Relaxed crystal structures

ThSiTe (Imm2), relaxed in r2SCAN+rVV10:
{"group": "Imm2", "cell": {"a": 4.104, "b": 18.309, "c": 4.256}, "sites": [["Th", "4d", 0, 0.1211, 0], ["Te", "4d", 0, 0.3107, 0.0001], ["Si", "2a", 0, 0, 0.4811], ["Si", "2b", 0, 0.5, 0.6268]]}

Th2Si3Te (Ama2), relaxed in r2SCAN+rVV10:
{"group": "Ama2", "cell": {"a": 3.989, "b": 35.111, "c": 4.196}, "sites": [["Th", "4b", 0.25, 0.0528, -0.004], ["Th", "4b", 0.25, 0.1803, 0], ["Te", "4b", 0.25, 0.2823, -0.0004], ["Si", "4b", 0.25, 0.9807, 0.4941], ["Si", "4b", 0.25, 0.1166, 0.484], ["Si", "4b", 0.25, 0.8833, 0.1199]]}

Th3Si5Te (Ama2), relaxed in r2SCAN+rVV10:
{"group": "Ama2", "cell": {"a": 4.002, "b": 49.325, "c": 4.208}, "sites": [["Th", "4b", 0.25, 0.0359, -0.0069], ["Th", "4b", 0.25, 0.8899, -0.005], ["Th", "4b", 0.25, 0.7993, 0.0001], ["Te", "4b", 0.25, 0.7271, -0.0008], ["Si", "4b", 0.25, 0.9875, 0.4932], ["Si", "4b", 0.25, 0.9391, 0.4946], ["Si", "4b", 0.25, 0.0874, 0.4935], ["Si", "4b", 0.25, 0.8445, 0.4842], ["Si", "4b", 0.25, 0.1555, 0.1255]]}

ThSiTe (P-3m1), relaxed in r2SCAN+rVV10:
{"group": "P-3m1", "cell": {"a": 4.207, "c": 11.25}, "sites": [["Th", "2c", 0, 0, 0.1832], ["Si", "2d", "1/3", "2/3", 0.9925], ["Te", "2d", "1/3", "2/3", 0.3569]]}
